Relaxed structures: Fm-3m NaF(100) on P3121 Te(10-10)

8 cells of NaF(100) on 3 of Te(10-10), with [001] along [1-210]; the film is strained by −1.7% and −1.8% in the plane and +0.8% along its normal. The learned potential PET-MAD placed the film on the substrate, for up to three pairs of terminations. DFT then relaxed up to 6 Å on each side of the interface, with the rest of the substrate held and the rest of the film rigid, and the same atoms of each slab alone.

The interface (64 F, 64 Na and 54 Te atoms), relaxed in r2SCAN+rVV10:
182
Lattice="4.4666 0 0 0 17.851 0 0 0 53.76" pbc="T T F"
Te 2.749 5.838 6.563
Te 2.749 11.788 6.563
Te 2.749 17.738 6.563
Te 1.069 1.902 7.476
Te 1.069 7.852 7.476
Te 1.069 13.802 7.476
Te 2.817 3.876 8.588
Te 2.817 9.826 8.588
Te 2.817 15.777 8.588
Te 0.573 5.936 10.484
Te 0.573 11.886 10.484
Te 0.573 17.837 10.484
Te 3.282 1.983 11.497
Te 3.282 7.934 11.497
Te 3.282 13.884 11.497
Te 0.592 3.967 12.523
Te 0.592 9.917 12.523
Te 0.592 15.868 12.523
Te 2.826 0 14.339
Te 2.826 5.95 14.339
Te 2.826 11.901 14.339
Te 1.048 1.983 15.365
Te 1.048 7.934 15.365
Te 1.048 13.884 15.365
Te 2.826 3.967 16.391
Te 2.826 9.917 16.391
Te 2.826 15.868 16.391
Te 0.592 0 18.207
Te 0.592 5.95 18.207
Te 0.592 11.901 18.207
Te 3.282 1.983 19.233
Te 3.282 7.934 19.233
Te 3.282 13.884 19.233
Te 0.592 3.967 20.259
Te 0.592 9.917 20.259
Te 0.592 15.868 20.259
Te 2.826 0 22.075
Te 2.826 5.95 22.075
Te 2.826 11.901 22.075
Te 1.048 1.983 23.102
Te 1.048 7.934 23.102
Te 1.048 13.884 23.102
Te 2.797 3.979 24.124
Te 2.8 9.925 24.122
Te 2.809 15.875 24.12
Te 0.544 11.966 25.946
Te 0.577 0.049 26.013
Te 0.524 6.032 25.997
Te 3.234 13.926 27.019
Te 3.286 2.035 27.081
Te 3.227 8.005 27.093
Te 0.57 4.045 27.961
Te 0.422 10.059 27.991
Te 0.461 15.927 28.003
Na 1.391 0.671 31.049
F 1.367 2.902 31.025
Na 3.612 7.35 31.035
F 1.378 7.365 31.045
F 1.414 11.817 31.037
Na 3.646 11.819 31.013
F 3.66 14.064 31.032
F 3.625 0.674 31.065
Na 3.598 2.902 31.069
Na 1.368 5.143 31.108
F 3.596 5.128 31.11
Na 1.417 9.585 31.13
F 3.643 9.578 31.084
Na 1.426 14.045 31.065
F 1.407 16.285 31.075
Na 3.631 16.299 31.09
F 3.638 11.825 33.348
F 1.392 0.669 33.361
Na 3.625 0.669 33.366
Na 1.38 2.898 33.365
F 3.614 2.898 33.369
F 1.378 5.128 33.387
Na 3.612 5.133 33.387
Na 1.386 7.36 33.368
F 3.619 7.363 33.367
F 1.401 9.594 33.391
Na 3.635 9.593 33.38
Na 1.405 11.825 33.358
F 1.41 14.056 33.361
Na 3.644 14.053 33.355
Na 1.4 16.288 33.378
F 3.634 16.286 33.376
Na 1.393 0.668 35.672
F 3.626 0.667 35.673
F 1.388 2.898 35.674
Na 3.621 2.898 35.676
Na 1.387 5.13 35.682
F 3.621 5.13 35.682
F 1.391 7.362 35.676
Na 3.624 7.363 35.675
Na 1.397 9.594 35.682
F 3.63 9.595 35.679
F 1.399 11.826 35.67
Na 3.632 11.825 35.668
Na 1.401 14.055 35.671
F 3.634 14.055 35.669
F 1.397 16.287 35.677
Na 3.631 16.286 35.678
F 1.394 0.668 37.98
Na 3.627 0.668 37.98
Na 1.394 2.9 37.98
F 3.627 2.9 37.98
F 1.394 5.131 37.98
Na 3.627 5.131 37.98
Na 1.394 7.362 37.98
F 3.627 7.362 37.98
F 1.394 9.594 37.98
Na 3.627 9.594 37.98
Na 1.394 11.825 37.98
F 3.627 11.825 37.98
F 1.394 14.056 37.98
Na 3.627 14.056 37.98
Na 1.394 16.288 37.98
F 3.627 16.288 37.98
Na 1.394 0.668 40.272
F 3.627 0.668 40.272
F 1.394 2.9 40.272
Na 3.627 2.9 40.272
Na 1.394 5.131 40.272
F 3.627 5.131 40.272
F 1.394 7.362 40.272
Na 3.627 7.362 40.272
Na 1.394 9.594 40.272
F 3.627 9.594 40.272
F 1.394 11.825 40.272
Na 3.627 11.825 40.272
Na 1.394 14.056 40.272
F 3.627 14.056 40.272
F 1.394 16.288 40.272
Na 3.627 16.288 40.272
F 1.394 0.668 42.564
Na 3.627 0.668 42.564
Na 1.394 2.9 42.564
F 3.627 2.9 42.564
F 1.394 5.131 42.564
Na 3.627 5.131 42.564
Na 1.394 7.362 42.564
F 3.627 7.362 42.564
F 1.394 9.594 42.564
Na 3.627 9.594 42.564
Na 1.394 11.825 42.564
F 3.627 11.825 42.564
F 1.394 14.056 42.564
Na 3.627 14.056 42.564
Na 1.394 16.288 42.564
F 3.627 16.288 42.564
Na 1.4 0.672 44.872
F 3.634 0.672 44.864
F 1.401 2.904 44.864
Na 3.633 2.903 44.872
Na 1.4 5.135 44.872
F 3.634 5.135 44.864
F 1.401 7.366 44.864
Na 3.633 7.366 44.872
Na 1.4 9.597 44.872
F 3.634 9.598 44.864
F 1.401 11.829 44.864
Na 3.633 11.829 44.872
Na 1.4 14.06 44.872
F 3.634 14.06 44.864
F 1.401 16.292 44.864
Na 3.633 16.291 44.872
F 1.395 0.668 47.197
Na 3.627 0.667 47.158
Na 1.394 2.898 47.158
F 3.628 2.899 47.197
F 1.395 5.13 47.197
Na 3.627 5.13 47.158
Na 1.394 7.361 47.158
F 3.628 7.362 47.197
F 1.395 9.593 47.197
Na 3.627 9.592 47.158
Na 1.394 11.824 47.158
F 3.628 11.824 47.197
F 1.395 14.056 47.197
Na 3.627 14.055 47.158
Na 1.394 16.287 47.158
F 3.628 16.287 47.197

The strained slab of Fm-3m NaF(100) alone (64 F and 64 Na atoms), relaxed in r2SCAN+rVV10:
128
Lattice="4.4666 0 0 0 17.851 0 0 0 30.24" pbc="T T F"
Na 1.392 0.666 7.075
F 3.626 0.666 7.06
F 1.392 2.898 7.058
Na 3.626 2.898 7.075
Na 1.39 5.126 7.081
F 3.624 5.128 7.063
F 1.391 7.359 7.061
Na 3.624 7.36 7.076
Na 1.391 9.591 7.077
F 3.624 9.591 7.06
F 1.392 11.823 7.061
Na 3.625 11.823 7.077
Na 1.393 14.055 7.078
F 3.626 14.054 7.061
F 1.392 16.286 7.06
Na 3.626 16.286 7.077
F 1.392 0.667 9.375
Na 3.625 0.667 9.371
Na 1.392 2.899 9.373
F 3.626 2.898 9.375
F 1.391 5.129 9.378
Na 3.624 5.13 9.374
Na 1.39 7.361 9.372
F 3.624 7.361 9.377
F 1.391 9.592 9.376
Na 3.624 9.593 9.372
Na 1.392 11.824 9.373
F 3.625 11.824 9.377
F 1.392 14.056 9.376
Na 3.625 14.055 9.372
Na 1.391 16.287 9.372
F 3.625 16.287 9.376
Na 1.393 0.669 11.681
F 3.626 0.669 11.68
F 1.393 2.9 11.68
Na 3.626 2.9 11.68
Na 1.392 5.132 11.682
F 3.626 5.131 11.681
F 1.393 7.363 11.681
Na 3.626 7.363 11.681
Na 1.392 9.594 11.681
F 3.626 9.595 11.681
F 1.393 11.826 11.681
Na 3.626 11.826 11.681
Na 1.393 14.058 11.681
F 3.626 14.057 11.681
F 1.392 16.289 11.681
Na 3.625 16.289 11.681
F 1.393 0.67 13.985
Na 3.627 0.67 13.985
Na 1.393 2.901 13.985
F 3.627 2.901 13.985
F 1.393 5.132 13.985
Na 3.627 5.132 13.985
Na 1.393 7.364 13.985
F 3.627 7.364 13.985
F 1.393 9.595 13.985
Na 3.627 9.595 13.985
Na 1.393 11.826 13.985
F 3.627 11.826 13.985
F 1.393 14.058 13.985
Na 3.627 14.058 13.985
Na 1.393 16.289 13.985
F 3.627 16.289 13.985
Na 1.393 0.67 16.277
F 3.627 0.67 16.277
F 1.393 2.901 16.277
Na 3.627 2.901 16.277
Na 1.393 5.132 16.277
F 3.627 5.132 16.277
F 1.393 7.364 16.277
Na 3.627 7.364 16.277
Na 1.393 9.595 16.277
F 3.627 9.595 16.277
F 1.393 11.826 16.277
Na 3.627 11.826 16.277
Na 1.393 14.058 16.277
F 3.627 14.058 16.277
F 1.393 16.289 16.277
Na 3.627 16.289 16.277
F 1.393 0.67 18.569
Na 3.627 0.67 18.569
Na 1.393 2.901 18.569
F 3.627 2.901 18.569
F 1.393 5.132 18.569
Na 3.627 5.132 18.569
Na 1.393 7.364 18.569
F 3.627 7.364 18.569
F 1.393 9.595 18.569
Na 3.627 9.595 18.569
Na 1.393 11.826 18.569
F 3.627 11.826 18.569
F 1.393 14.058 18.569
Na 3.627 14.058 18.569
Na 1.393 16.289 18.569
F 3.627 16.289 18.569
Na 1.399 0.673 20.877
F 3.633 0.674 20.869
F 1.4 2.905 20.869
Na 3.632 2.905 20.877
Na 1.399 5.136 20.877
F 3.633 5.136 20.869
F 1.4 7.368 20.869
Na 3.632 7.367 20.877
Na 1.399 9.599 20.877
F 3.633 9.599 20.869
F 1.4 11.831 20.869
Na 3.632 11.83 20.877
Na 1.399 14.062 20.877
F 3.633 14.062 20.869
F 1.4 16.293 20.869
Na 3.632 16.293 20.877
F 1.394 0.669 23.202
Na 3.626 0.668 23.163
Na 1.393 2.9 23.163
F 3.627 2.9 23.202
F 1.394 5.132 23.202
Na 3.626 5.131 23.163
Na 1.393 7.362 23.163
F 3.627 7.363 23.202
F 1.394 9.595 23.202
Na 3.626 9.594 23.163
Na 1.393 11.825 23.163
F 3.627 11.826 23.202
F 1.394 14.057 23.202
Na 3.626 14.057 23.163
Na 1.393 16.288 23.163
F 3.627 16.289 23.202
